Relaxed surfaces of C9Sc7Ta4WF6Na (Cm)

Miller indices refer to the conventional cell with roughly a = 5.5 Å, b = 9.6 Å, c = 13.5 Å, beta = 97.8°. A slab's termination, or an adsorbate's site, needn't be the most stable one. Unless it was free, the lattice is the bulk crystal's, which may come from another functional.

A (001) slab (18 C, 12 F, 2 Na, 14 Sc, 8 Ta and 2 W atoms), relaxed in r2SCAN with the first 18 atoms held:
56
Lattice="5.5422 0 0 -0.0093 9.6047 0 0 0 28.2131" pbc="T T F"
Ta 0.923 1.598 12.91
Sc 3.692 3.201 12.854
Ta 0.921 4.801 12.91
Ta 3.689 6.4 12.91
Sc 0.916 8.004 12.854
Ta 3.688 9.603 12.91
C 5.54 0.003 14.14
C 2.756 1.595 14.13
C 0.009 3.211 14.13
C 2.765 4.806 14.14
C 5.522 6.397 14.13
C 2.776 8.013 14.13
W 4.587 1.652 15.337
W 1.812 6.455 15.337
Ta 1.885 3.188 15.361
Ta 4.605 4.761 15.361
Ta 4.651 7.991 15.361
Ta 1.829 9.563 15.361
Na 4.653 1.578 7.603
F 3.746 0.103 9.005
F 0.841 1.602 9.004
F 3.748 3.086 8.969
F 0.915 4.784 9.107
F 3.675 6.405 9.109
F 0.912 8.031 9.078
Sc 2.764 4.807 10.325
Sc 5.532 6.413 10.318
Sc 2.747 7.993 10.327
Sc 2.773 1.615 10.371
Sc 5.534 3.226 10.367
Sc 0.008 9.574 10.371
C 1.872 0.032 11.531
C 1.808 3.204 11.532
C 4.629 4.841 11.532
C 1.864 6.367 11.543
C 4.568 8.002 11.532
C 4.634 1.566 11.554
C 3.687 0.001 16.647
C 0.931 1.606 16.649
C 0.92 4.796 16.65
C 3.686 6.4 16.648
C 3.689 3.204 16.678
C 0.917 8.007 16.669
Sc 5.532 0.02 17.826
Sc 5.524 6.382 17.829
Sc 2.769 8.006 17.83
Sc 2.772 1.612 17.874
Sc 0.003 3.203 17.879
Sc 2.771 4.791 17.872
F 4.626 1.57 19.08
F 1.842 3.199 19.103
F 4.625 4.837 19.106
F 1.798 6.49 19.179
F 4.684 8.002 19.206
F 1.792 9.504 19.208
Na 0.894 7.992 20.618

A (001) slab (9 C, 6 F, 1 Na, 7 Sc, 4 Ta and 1 W atoms), relaxed in r2SCAN with the first 12 atoms held:
28
Lattice="5.5422 0 0 -2.7665 4.8024 0 0 0 26.6223" pbc="T T F"
C 4.581 1.6 11.525
C 1.871 3.237 11.549
C -0.9 4.768 11.525
Ta 3.697 0.002 12.91
Sc 0.925 1.601 12.854
Ta -1.844 3.204 12.91
C 2.785 1.592 14.13
C -0.011 3.208 14.13
C 2.774 4.799 14.14
W 1.821 3.15 15.337
Ta 1.839 0.042 15.361
Ta -0.882 1.614 15.361
Na 1.859 3.216 7.492
F 0.98 1.696 8.98
F 3.594 3.201 9.014
F 0.98 4.712 9.014
Sc 0.007 0.013 10.362
Sc 2.76 1.593 10.361
Sc 0.003 3.187 10.361
C 3.693 0 16.64
C -1.843 3.2 16.64
C 0.924 1.599 16.667
Sc 2.776 1.6 17.889
Sc 0.001 3.204 17.889
Sc 2.775 4.801 17.885
F 1.854 3.208 19.042
F 4.613 1.601 19.064
F -0.915 4.797 19.064

A (10-2) slab (45 C, 30 F, 5 Na, 35 Sc, 20 Ta and 5 W atoms), relaxed in r2SCAN with the first 28 atoms held:
140
Lattice="9.5967 0 0 0 16.2001 0 0 0 24.3962" pbc="T T F"
F 3.283 13.06 12.008
F 6.314 13.06 12.008
Ta 1.599 1.652 12.124
Ta 7.998 1.652 12.124
F 0 13.119 12.147
Sc 1.595 14.687 12.051
Sc 4.798 14.704 12.074
Sc 8.002 14.687 12.051
C 3.165 16.174 12.135
C 6.431 16.174 12.135
C 0 0.029 12.172
Sc 4.798 1.605 12.154
C 0 3.186 12.178
C 3.184 3.179 12.185
C 6.413 3.179 12.185
W 4.798 4.665 12.21
Na 4.798 11.262 12.202
Ta 1.571 4.736 12.271
Ta 8.026 4.736 12.271
C 0 6.322 12.252
C 3.194 6.307 12.269
C 6.402 6.307 12.269
Sc 1.608 7.815 12.349
Sc 4.798 7.806 12.341
Sc 7.989 7.815 12.349
F 0 9.366 12.308
F 3.268 9.455 12.388
F 6.328 9.455 12.388
F 3.311 10.185 7.228
F 6.283 10.183 7.232
Sc 1.593 11.696 7.421
Sc 4.798 11.714 7.45
Sc 8.002 11.696 7.422
F -0.001 10.204 7.494
C 6.452 13.15 7.509
C -0.001 13.188 7.493
C 3.143 13.151 7.509
Sc 4.797 14.762 7.525
C -0.001 0.085 7.569
C 3.195 0.122 7.595
C 6.4 0.121 7.595
C 3.196 3.12 7.691
C 6.398 3.119 7.691
C -0.001 3.158 7.653
Na 4.799 8.387 7.713
Ta 1.594 14.786 7.729
Ta 8 14.785 7.729
Sc 1.592 4.63 7.774
Sc 4.798 4.592 7.782
Sc 8.004 4.63 7.774
F 9.595 6.177 7.828
F 3.292 6.298 7.791
F 6.306 6.296 7.791
W 4.798 1.52 7.894
Ta 1.595 1.616 7.859
Ta 8.001 1.616 7.859
F 1.526 11.514 9.567
F 8.07 11.514 9.567
Na 0.001 9.627 9.703
F 4.797 11.563 9.65
Sc 3.228 13.146 9.734
Sc 6.368 13.146 9.734
Sc -0.001 13.139 9.764
C 1.629 14.625 9.822
C 7.967 14.624 9.822
Sc 0 0.065 9.94
Ta 3.205 0.054 9.9
Ta 6.39 0.054 9.9
C 1.613 1.622 9.915
C 4.798 1.608 9.919
C 7.983 1.622 9.914
C 4.798 14.669 9.865
W -0.001 3.121 9.988
Ta 3.216 3.176 10.015
Ta 6.38 3.176 10.016
C 1.603 4.723 9.981
C 4.798 4.735 9.968
C 7.993 4.723 9.981
Sc -0.001 6.216 10.047
F 4.798 7.805 9.998
Sc 3.193 6.235 10.058
Sc 6.402 6.235 10.058
F 1.531 7.879 10.105
F 8.066 7.878 10.105
Sc 3.198 0.065 14.345
Sc 6.399 0.065 14.346
F 1.527 14.641 14.302
F 8.073 14.64 14.302
Sc 0 0.101 14.384
C 1.637 1.565 14.433
C 7.959 1.565 14.433
Sc 0 3.175 14.4
Ta 3.228 3.203 14.418
Ta 6.369 3.203 14.418
F 4.796 14.673 14.421
C 4.798 1.62 14.481
C 4.799 4.741 14.478
C 1.612 4.759 14.465
C 7.985 4.758 14.465
W 0 6.312 14.481
Ta 3.269 6.276 14.471
Ta 6.329 6.276 14.472
C 4.799 7.879 14.5
C 1.595 7.875 14.551
C 8.003 7.875 14.551
Sc 0.001 9.396 14.58
Sc 3.195 9.378 14.61
Sc 6.403 9.378 14.61
F 4.798 10.933 14.717
Na -0.001 12.901 14.656
F 1.547 11.01 14.787
F 8.051 11.011 14.788
Ta 1.58 4.789 16.537
Ta 8.017 4.789 16.538
F 3.316 0.02 16.606
F 6.282 0.023 16.606
F 0.001 0.134 16.627
Sc 1.577 1.708 16.633
Sc 8.02 1.708 16.634
Ta 1.585 7.784 16.634
W 4.799 7.779 16.555
Ta 8.014 7.784 16.634
Sc 4.799 1.706 16.653
C 3.146 3.174 16.679
C 6.45 3.174 16.68
Na 4.786 14.129 16.685
C 0 3.24 16.764
Sc 4.799 4.747 16.753
C 0.001 6.288 16.839
C 3.176 6.311 16.759
C 6.421 6.312 16.759
C 3.204 9.311 16.878
C 6.394 9.31 16.877
C 0.001 9.358 16.86
Sc 1.624 10.817 16.932
Sc 4.8 10.752 16.938
Sc 7.974 10.818 16.931
F 0.001 12.276 16.878
F 3.316 12.299 17.156
F 6.283 12.297 17.16

A (130) slab (36 C, 24 F, 4 Na, 28 Sc, 16 Ta and 4 W atoms), relaxed in r2SCAN with the first 63 atoms held:
112
Lattice="9.6047 0 0 -1.6139 13.3456 0 0 0 29.9441" pbc="T T F"
C 0.006 2.282 11.917
C 3.204 2.282 11.924
C 6.403 2.305 11.919
Na 6.403 6.383 12.205
C -0.009 10.451 12.445
C 3.159 10.447 12.503
C 6.43 10.471 12.506
Ta 4.848 0.93 12.743
W 7.957 0.907 12.72
Ta 1.618 0.927 12.792
F 4.879 4.734 12.979
F 7.945 4.706 12.979
F 1.608 4.726 13.099
Sc 1.58 9.213 13.322
Sc 4.786 9.213 13.313
Sc 8.011 9.213 13.332
C 1.599 12.983 13.573
C 4.786 12.982 13.599
C 7.993 12.993 13.586
Sc -0.004 3.342 13.841
Sc 3.212 3.345 13.839
Sc 6.405 3.344 13.854
F 6.395 7.845 14.056
F 0.078 7.804 14.2
F 3.11 7.835 14.201
Sc -0.007 11.645 14.42
Ta 3.197 11.701 14.426
Ta 6.399 11.702 14.424
C 1.603 2.111 14.684
C 4.812 2.089 14.681
C 8.009 2.088 14.689
Na 1.603 6.19 14.969
C 4.796 10.258 15.209
C 1.631 10.277 15.271
C 7.964 10.254 15.267
Ta 0.049 0.737 15.507
W 3.157 0.714 15.485
Ta 6.423 0.733 15.556
F 0.079 4.541 15.743
F 3.146 4.513 15.743
F 6.413 4.533 15.863
Sc -0.013 9.02 16.078
Sc 3.211 9.02 16.096
Sc 6.385 9.019 16.086
C 6.404 12.79 16.337
C -0.014 12.788 16.364
C 3.193 12.799 16.35
Sc 4.801 3.149 16.605
Sc 1.605 3.151 16.619
Sc 8.017 3.152 16.604
F 1.595 7.652 16.82
F 4.883 7.611 16.964
F 7.915 7.642 16.965
Ta 1.599 11.508 17.188
Sc 4.798 11.452 17.184
Ta 8.002 11.508 17.19
C 0.012 1.896 17.445
C 6.408 1.918 17.448
C 3.209 1.895 17.453
Na 6.408 5.996 17.733
C -0.004 10.064 17.974
C 3.164 10.06 18.032
C 6.436 10.084 18.035
F 1.61 4.298 7.198
F 4.809 4.449 7.32
F 7.999 4.461 7.341
Sc 0.008 3.527 8.3
Sc 3.213 3.482 8.293
Sc 6.395 3.526 8.315
C 1.621 2.286 9.228
C 4.796 2.273 9.193
C 8.011 2.298 9.202
F -0.002 4.739 10.065
F 3.216 4.712 10.054
Ta 0.023 1.106 10.177
W 3.179 1.124 10.244
Ta 6.415 1.102 10.174
F 6.405 4.837 10.208
C -0.003 13.086 10.825
C 3.141 13.115 10.813
C 6.433 13.078 10.795
Sc 4.801 3.527 11.047
Sc 8.017 3.525 11.063
Sc 1.602 3.573 11.059
Sc 4.789 11.776 11.646
Ta 1.576 11.897 11.816
Ta 8.005 11.91 11.804
W 7.993 0.441 18.092
Ta 4.835 0.514 18.126
Ta 1.614 0.517 18.154
Sc 4.786 8.84 18.872
Sc 1.554 8.886 18.899
Sc 8.047 8.864 18.891
C 1.628 12.709 19.1
C 4.818 12.704 19.136
C 7.946 12.724 19.116
F 6.397 7.55 19.757
Ta 3.213 11.302 19.766
Ta 6.394 11.291 19.762
F 0.058 7.586 19.933
F 3.137 7.565 19.905
Sc -0.015 11.413 19.948
Na 1.594 5.999 20.738
C 4.811 10.047 20.74
C 7.937 10.04 20.772
C 1.663 10.089 20.819
Sc 6.392 8.786 21.617
Sc -0.024 8.892 21.67
Sc 3.236 8.871 21.654
F 1.596 7.55 22.306
F 4.79 7.924 22.717
F 8.026 7.89 22.656

A (133) slab (45 C, 30 F, 5 Na, 35 Sc, 20 Ta and 5 W atoms), relaxed in r2SCAN with the first 56 atoms held:
140
Lattice="9.6047 0 0 3.1804 16.2077 0 0 0 26.2948" pbc="T T F"
Sc 4.791 4.653 12.045
Sc 8.007 4.657 12.045
F 3.135 6.266 12.002
F 9.673 6.291 12.016
Ta 4.843 1.562 12.143
W 7.952 1.554 12.112
C 3.198 3.142 12.132
C 9.606 3.147 12.125
C 6.398 3.165 12.139
Sc 1.595 4.648 12.057
F 6.402 6.222 12.115
C 3.208 0.027 12.195
C 6.394 0.012 12.217
C 9.601 0.029 12.211
Ta 1.613 1.534 12.184
Na 1.593 8.103 12.195
C 9.585 13.056 12.207
Sc 4.782 14.652 12.238
F 6.384 9.992 12.257
Sc 4.776 11.548 12.319
Sc 8 11.538 12.335
Sc 11.174 11.543 12.326
C 3.148 13.023 12.254
C 6.42 13.041 12.269
Ta 7.986 14.697 12.272
Ta 11.188 14.698 12.271
F 3.099 9.91 12.377
F 9.672 9.884 12.36
Sc 3.207 3.076 14.321
Sc 6.4 3.068 14.334
Sc 9.596 3.073 14.321
F 4.874 4.71 14.292
F 7.94 4.686 14.279
C 1.598 1.584 14.415
C 4.806 1.566 14.401
C 8.003 1.562 14.408
F 1.603 4.641 14.391
Ta 3.224 16.19 14.419
W 6.332 16.182 14.388
Na 6.398 6.523 14.471
F 11.189 8.412 14.534
C 7.953 11.442 14.53
C 4.785 11.475 14.483
C 11.225 11.461 14.545
Ta 3.186 13.117 14.548
Ta 6.388 13.118 14.547
Sc 9.587 13.072 14.514
C 4.775 14.639 14.493
C 7.982 14.656 14.487
C 11.193 14.655 14.472
Ta 9.599 16.162 14.46
F 4.872 8.304 14.637
Sc 3.2 9.958 14.611
Sc 6.374 9.963 14.602
Sc 9.581 9.968 14.595
F 7.904 8.329 14.653
F 3.105 9.121 7.262
Sc 1.625 7.602 7.447
Sc 7.93 7.607 7.392
C 6.397 6.144 7.49
C 3.189 6.165 7.538
C 9.578 6.157 7.531
Sc 4.78 7.635 7.453
F 6.39 9.086 7.497
C 6.392 0.067 7.606
Sc 1.586 1.585 7.648
C 3.229 3.143 7.59
C 6.397 3.131 7.621
C 9.544 3.146 7.622
C 3.253 0.029 7.73
C 9.554 0.006 7.712
Na 11.478 11.083 7.697
Sc 4.786 14.747 7.735
Ta 1.552 4.607 7.765
Ta 4.807 4.605 7.767
W 7.982 4.628 7.844
F 3.101 13.072 7.785
F 9.696 13.078 7.779
F 6.373 13.211 7.772
Sc 7.985 14.746 7.753
Sc 11.162 14.767 7.759
Ta 4.809 1.611 7.857
Ta 7.976 1.627 7.876
F 4.843 7.832 9.597
F 7.891 7.82 9.576
F 1.622 7.775 9.706
Na 6.413 9.737 9.73
C 4.793 4.7 9.844
Sc 3.194 6.209 9.79
Sc 6.391 6.227 9.799
Sc 9.587 6.252 9.775
C 1.591 1.578 9.924
C 4.792 1.599 9.932
C 8.006 1.594 9.937
W 3.114 3.114 9.931
Ta 6.405 3.122 9.941
Ta 9.663 3.112 9.946
C 1.578 4.718 9.854
C 8 4.706 9.873
C 4.778 14.66 9.898
Ta 0.026 0.047 9.966
Sc 6.401 -0.001 9.986
Ta 3.183 0.06 9.975
F 11.21 11.561 9.975
Sc 6.375 13.135 10.034
Sc 9.58 13.127 10.02
C 7.953 14.614 9.962
C 11.222 14.628 9.98
F 4.862 11.467 10.062
F 7.905 11.496 10.086
Sc 3.192 13.127 10.057
F 6.493 3.02 16.506
F 2.985 3.167 16.485
W 11.179 14.588 16.488
Sc 1.615 1.452 16.616
Sc 7.997 1.459 16.625
F 9.682 3.1 16.587
Ta 8.002 11.566 16.642
Ta 11.184 11.581 16.639
Ta 4.789 14.612 16.585
Ta 8.004 14.644 16.555
Na 1.656 5.13 16.716
F 6.39 7.017 16.72
C 3.177 16.148 16.693
C 6.384 16.155 16.675
C 9.606 16.155 16.712
Sc 4.819 1.514 16.839
Sc 4.78 8.452 16.849
Sc 11.176 8.49 16.829
C 3.14 9.929 16.816
C 6.452 9.926 16.849
C 9.587 9.966 16.82
Sc 4.782 11.548 16.831
C 3.136 13.12 16.827
C 6.42 13.118 16.795
C 9.606 13.097 16.824
Sc 8.007 8.454 16.858
F 3.094 6.982 17.022
F 9.709 6.952 17.05
F 4.619 2.218 18.589

A (131) slab (36 C, 24 F, 4 Na, 28 Sc, 16 Ta and 4 W atoms), relaxed in r2SCAN with the first 46 atoms held:
112
Lattice="9.6047 0 0 3.1858 13.8182 0 0 0 25.1646" pbc="T T F"
F 3.135 5.854 10.552
F 9.673 5.881 10.557
F 6.402 5.849 10.673
Sc 9.587 13.106 10.682
Ta 3.186 13.16 10.699
Ta 6.388 13.161 10.697
Sc 1.595 4.344 11.137
Sc 4.791 4.345 11.123
Sc 8.007 4.348 11.122
C 4.785 11.589 11.178
C 7.953 11.573 11.234
C 11.225 11.596 11.242
C 3.198 2.947 11.703
C 9.606 2.949 11.696
C 6.398 2.97 11.703
Sc 3.2 10.198 11.799
Sc 6.374 10.2 11.789
Sc 9.581 10.203 11.781
W 7.952 1.441 12.208
Ta 4.843 1.459 12.235
F 11.189 8.713 12.235
Ta 1.613 1.445 12.282
F 4.872 8.645 12.368
F 7.904 8.674 12.375
C 3.208 0.026 12.79
C 6.394 0.019 12.815
C 9.601 0.033 12.804
Na 6.398 6.909 12.798
F 4.874 5.139 13.227
F 7.94 5.111 13.222
F 1.603 5.106 13.343
Sc 4.788 12.364 13.351
Ta 7.991 12.418 13.368
Ta 11.193 12.418 13.367
Sc 3.207 3.606 13.792
Sc 6.4 3.601 13.807
Sc 9.596 3.602 13.793
C 9.59 10.847 13.848
C 3.153 10.831 13.903
C 6.425 10.854 13.911
C 1.598 2.228 14.373
C 4.806 2.206 14.365
C 8.003 2.204 14.373
Sc 4.781 9.46 14.451
Sc 8.006 9.456 14.469
Sc 11.179 9.458 14.459
C 9.489 1.366 7.619
C 6.376 1.339 7.654
C 3.309 1.425 7.68
F 4.894 6.437 7.807
F 7.907 6.424 7.811
Na 6.401 8.014 7.768
Sc 1.588 0.027 7.931
Ta 4.856 0.062 8.126
F 1.608 6.542 8.13
Ta 7.996 0.1 8.152
Sc 6.394 5.026 8.508
Sc 3.205 5.082 8.49
Sc 9.608 5.101 8.498
C 9.568 12.315 8.47
C 3.143 12.345 8.59
C 6.419 12.35 8.602
C 4.791 3.739 9.039
C 1.613 3.762 9.017
C 8.006 3.759 9.054
Sc 4.766 11.01 9.112
Sc 7.993 10.99 9.117
Sc 11.18 10.992 9.102
W 3.151 2.191 9.384
Ta 9.677 2.223 9.408
F 6.376 9.43 9.441
Ta 6.383 2.24 9.478
F 3.119 9.418 9.675
F 9.666 9.379 9.685
C 1.606 0.782 10.133
C 4.784 0.792 10.109
C 8.02 0.803 10.132
Na 11.208 7.661 10.114
Ta 9.615 0.742 14.83
W 3.194 0.707 14.862
Ta 6.398 0.728 14.888
F 6.387 7.961 15.019
F 3.14 7.938 15.125
F 9.637 7.952 15.167
C 11.199 13.098 15.434
Na 1.586 6.157 15.508
C 4.788 13.108 15.463
C 7.982 13.097 15.457
F 6.389 4.334 15.945
F 3.125 4.389 15.926
F 9.692 4.409 15.921
Ta 3.19 11.558 16.017
Ta 6.384 11.558 15.991
Sc 9.592 11.6 16.076
Sc 4.801 2.886 16.446
Sc 7.988 2.883 16.445
Sc 1.604 2.858 16.46
C 4.792 10.142 16.541
C 7.908 10.115 16.568
C 11.273 10.115 16.602
C 3.196 1.42 17.074
C 6.381 1.43 17.068
C 9.618 1.431 17.067
Sc 3.214 8.709 17.13
Sc 6.381 8.671 17.097
Sc 9.579 8.743 17.143
W 8.027 0.116 17.218
Ta 1.58 0.049 17.349
Ta 4.778 0.07 17.339
F 11.187 7.33 17.46
F 8.009 7.575 17.886
F 4.786 7.623 17.992

A (11-1) slab (27 C, 18 F, 3 Na, 21 Sc, 12 Ta and 3 W atoms), relaxed in r2SCAN with the first 32 atoms held:
84
Lattice="5.5422 0 0 1.8434 13.6898 0 0 0 28.6317" pbc="T T F"
F 1.814 5.631 11.841
Sc 2.769 12.845 11.811
C 6.424 11.552 12.12
Sc 5.538 4.385 12.21
Sc 4.606 10.409 12.386
C 3.702 3.221 12.481
W 1.821 1.93 12.74
F 2.818 9.124 12.79
C 5.531 0.77 13.077
Ta 5.542 13.273 13.357
F 4.585 6.062 13.523
C 3.715 11.957 13.707
Sc 2.771 4.751 13.753
Sc 1.845 10.78 13.938
C 0.925 3.595 14.043
F 5.444 9.506 14.256
Ta 4.614 2.349 14.381
C 2.774 1.151 14.622
Na 3.699 7.964 14.635
Ta 2.774 13.646 14.913
F 1.935 6.419 15.012
C 6.485 12.29 15.201
Sc 5.556 5.128 15.315
Sc 4.628 11.161 15.522
C 3.699 3.989 15.588
F 2.82 9.859 15.731
Ta 1.894 2.715 15.91
C 5.561 1.512 16.175
Sc 3.701 0.274 16.482
F 4.59 6.75 16.511
C 3.658 12.671 16.79
Sc 2.772 5.503 16.88
Sc 2.502 2.986 7.491
C 3.527 10.515 7.559
C 0.646 2.073 7.825
Sc 1.837 9.393 7.76
F 5.792 7.996 8.226
W 4.535 0.982 8.418
C 4.705 13.418 8.448
F 1.751 4.857 8.722
Ta 2.973 11.987 8.76
Sc 5.536 3.667 9.136
Sc 4.692 9.615 9.109
C 6.57 10.838 9.062
C 3.629 2.512 9.358
F 2.689 8.382 9.507
Ta 1.802 1.173 9.689
C 5.524 0.01 9.908
Na 0.951 6.877 10.021
Ta 5.632 12.417 10.196
F 4.682 5.327 10.349
C 3.762 11.144 10.487
Sc 2.766 4.017 10.62
C 0.911 2.856 10.932
Sc 1.88 9.991 10.877
F 5.615 8.74 11.088
Ta 4.581 1.624 11.248
C 2.772 0.392 11.508
Sc 1.847 11.479 17.066
C 0.919 4.353 17.159
W 4.671 3.083 17.43
F 5.55 10.316 17.358
C 2.773 1.907 17.762
Ta 0.914 0.682 18.014
F 1.801 7.113 18.184
Sc 5.467 6.013 18.425
C 6.53 13.06 18.395
C 3.671 4.727 18.731
Sc 4.655 11.877 18.696
F 2.81 10.742 18.972
Ta 1.789 3.537 19.059
C 5.562 2.238 19.335
F 4.383 7.536 19.421
Ta 3.65 1.072 19.468
C 3.753 13.477 19.928
Sc 2.592 6.38 19.975
Sc 1.885 12.25 20.129
C 0.762 5.085 20.181
Ta 4.613 3.782 20.288
F 5.815 10.884 20.314
Na 5.717 8.728 20.683
C 2.913 2.578 20.765
Sc 1.138 1.388 21.124
F 2.128 7.885 21.16

A (131) slab (36 C, 24 F, 4 Na, 28 Sc, 16 Ta and 4 W atoms), relaxed in r2SCAN with the first 43 atoms held:
112
Lattice="9.6047 0 0 3.1858 13.8182 0 0 0 25.5862" pbc="T T F"
F 4.874 5.139 10.979
F 7.94 5.111 10.974
F 1.603 5.106 11.095
Sc 4.788 12.364 11.103
Ta 7.991 12.418 11.12
Ta 11.193 12.418 11.119
Sc 3.207 3.606 11.544
Sc 9.596 3.602 11.545
Sc 6.4 3.601 11.559
C 9.59 10.847 11.599
C 3.153 10.831 11.655
C 6.425 10.854 11.663
C 1.598 2.228 12.125
C 4.806 2.206 12.117
C 8.003 2.204 12.125
Sc 4.781 9.46 12.202
Sc 8.006 9.456 12.221
Sc 11.179 9.458 12.211
W 3.152 0.698 12.63
Ta 6.418 0.703 12.704
Ta 9.648 0.716 12.656
F 6.39 7.971 12.657
F 3.104 7.932 12.797
F 9.677 7.902 12.79
Na 1.598 6.167 13.22
C 4.78 13.095 13.237
C 7.988 13.109 13.226
C 11.199 13.102 13.211
F 3.14 4.369 13.643
F 9.679 4.396 13.648
F 6.408 4.364 13.765
Sc 9.593 11.622 13.773
Ta 3.191 11.676 13.79
Ta 6.394 11.676 13.789
Sc 1.6 2.859 14.228
Sc 4.796 2.86 14.215
Sc 8.012 2.863 14.214
C 4.79 10.104 14.269
C 7.959 10.089 14.325
C 11.23 10.111 14.333
C 3.204 1.462 14.795
C 6.403 1.485 14.794
C 9.611 1.464 14.787
F 9.665 8.95 7.855
C 4.683 0.631 8.044
C 1.579 0.604 8.086
C 8.119 0.692 8.107
Na 10.991 7.359 8.135
F 9.66 5.604 8.194
F 3.075 5.708 8.283
Sc 9.578 13.117 8.357
F 6.401 5.785 8.557
Ta 3.234 13.133 8.555
Ta 6.38 13.173 8.568
Sc 1.593 4.312 8.934
Sc 8.009 4.339 8.901
Sc 4.796 4.374 8.917
C 4.771 11.58 8.904
C 7.937 11.645 9.045
C 11.248 11.647 9.05
C 6.41 3.022 9.444
Sc 9.583 10.211 9.387
C 3.201 3.022 9.477
C 9.594 2.997 9.477
Sc 3.188 10.233 9.543
Sc 6.389 10.246 9.523
Ta 4.871 1.49 9.833
W 7.954 1.457 9.813
Ta 1.577 1.51 9.893
F 4.869 8.655 10.124
F 11.303 8.694 10.082
F 7.844 8.678 10.174
C 9.591 0.056 10.537
Na 6.407 6.927 10.51
C 6.41 0.048 10.56
C 3.216 0.069 10.563
Sc 3.233 8.713 14.838
Sc 6.361 8.711 14.831
Sc 9.579 8.677 14.844
Ta 4.785 13.805 15.307
Ta 7.998 13.81 15.266
W 11.178 13.772 15.293
F 11.229 7.206 15.393
F 7.901 7.18 15.509
F 4.832 7.196 15.571
Na 6.382 5.409 15.9
C 3.177 12.349 15.884
C 6.401 12.343 15.865
C 9.596 12.358 15.887
F 4.893 3.676 16.341
F 1.588 3.6 16.366
F 7.926 3.657 16.35
Ta 8.047 10.797 16.406
Ta 11.154 10.795 16.385
Sc 4.795 10.853 16.495
Sc 3.19 2.148 16.876
Sc 6.408 2.119 16.882
Sc 9.605 2.145 16.868
C 9.598 9.343 16.974
C 3.119 9.358 16.97
C 6.464 9.354 16.997
C 1.582 0.703 17.491
C 4.82 0.695 17.499
C 8.005 0.677 17.496
Sc 11.271 7.928 17.455
Sc 4.779 7.994 17.538
Sc 7.932 7.977 17.511
W 6.4 13.208 17.632
Ta 9.57 13.138 17.779
Ta 3.169 13.154 17.761
F 6.395 6.578 17.905
F 3.201 6.812 18.298

A (021) slab (27 C, 18 F, 3 Na, 21 Sc, 12 Ta and 3 W atoms), relaxed in r2SCAN with the first 30 atoms held:
84
Lattice="5.5468 0 0 0.9104 14.1514 0 0 0 28.3399" pbc="T T F"
Sc 2.763 5.143 11.862
F 5.483 9.897 11.964
C 5.545 1.102 12.122
F 0.852 6.367 12.303
Sc 3.671 11.159 12.335
Ta 3.729 2.275 12.498
C 1.815 12.276 12.697
Na 4.618 7.889 12.852
C 1.85 3.478 12.967
Ta 5.535 13.568 13.199
Sc 5.548 4.601 13.376
F 2.857 9.354 13.38
C 2.772 0.57 13.597
F 3.741 5.874 13.751
Sc 0.927 10.619 13.835
Ta 0.956 1.713 14.056
C 4.65 11.745 14.241
C 4.623 2.939 14.463
Sc 2.759 12.973 14.684
F 5.483 8.869 14.816
Sc 2.774 4.064 14.864
C 5.543 0.031 15.12
Sc 3.671 10.078 15.335
F 0.968 5.285 15.387
W 3.639 1.158 15.526
C 1.815 11.169 15.769
C 1.845 2.416 15.979
Ta 5.535 12.484 16.207
Sc 5.536 3.516 16.376
F 2.71 8.27 16.478
F 3.005 7.848 7.643
F 2.338 11.306 7.642
C 2.565 2.714 7.788
Sc 6.339 12.78 7.882
C 4.469 13.808 8.221
Ta 0.902 3.788 8.272
Na 1.593 9.313 8.416
C 4.735 5.039 8.547
Ta 2.021 0.989 8.794
Sc 2.962 6.342 8.856
F 5.523 11.022 8.863
C 5.632 2.227 9.168
Sc 3.601 12.151 9.207
Ta 3.7 3.398 9.425
F 1.218 7.451 9.659
C 1.815 13.353 9.693
C 1.888 4.591 9.919
Sc 4.642 0.438 10.13
Sc 5.637 5.8 10.335
F 2.646 10.458 10.406
C 2.786 1.648 10.595
F 3.775 6.907 10.804
Sc 0.863 11.689 10.822
W 0.872 2.774 11.144
C 4.561 12.793 11.27
C 4.634 4.026 11.475
Ta 2.764 14.063 11.707
C 3.692 13.633 16.61
F 3.615 4.739 16.836
Sc 0.886 9.545 16.87
Ta 0.968 0.661 17.014
C 4.582 10.649 17.23
Na 1.803 6.272 17.347
C 4.628 1.87 17.463
Ta 2.77 11.916 17.631
Sc 2.78 2.964 17.931
F 5.565 7.815 18.093
C 0.919 13.108 18.09
F 0.965 4.253 18.289
Sc 3.667 8.953 18.412
Ta 3.683 0.078 18.549
C 1.857 10.176 18.82
C 1.882 1.316 19.01
F 2.412 7.307 19.214
Sc 5.484 11.407 19.209
Sc 5.527 2.466 19.35
C 3.624 12.59 19.648
W 1.763 13.825 19.775
Sc 0.877 8.621 19.915
F 3.721 3.449 20.034
C 4.462 9.728 20.319
C 4.834 0.714 20.454
Ta 2.863 10.948 20.5
Sc 2.993 1.606 20.915
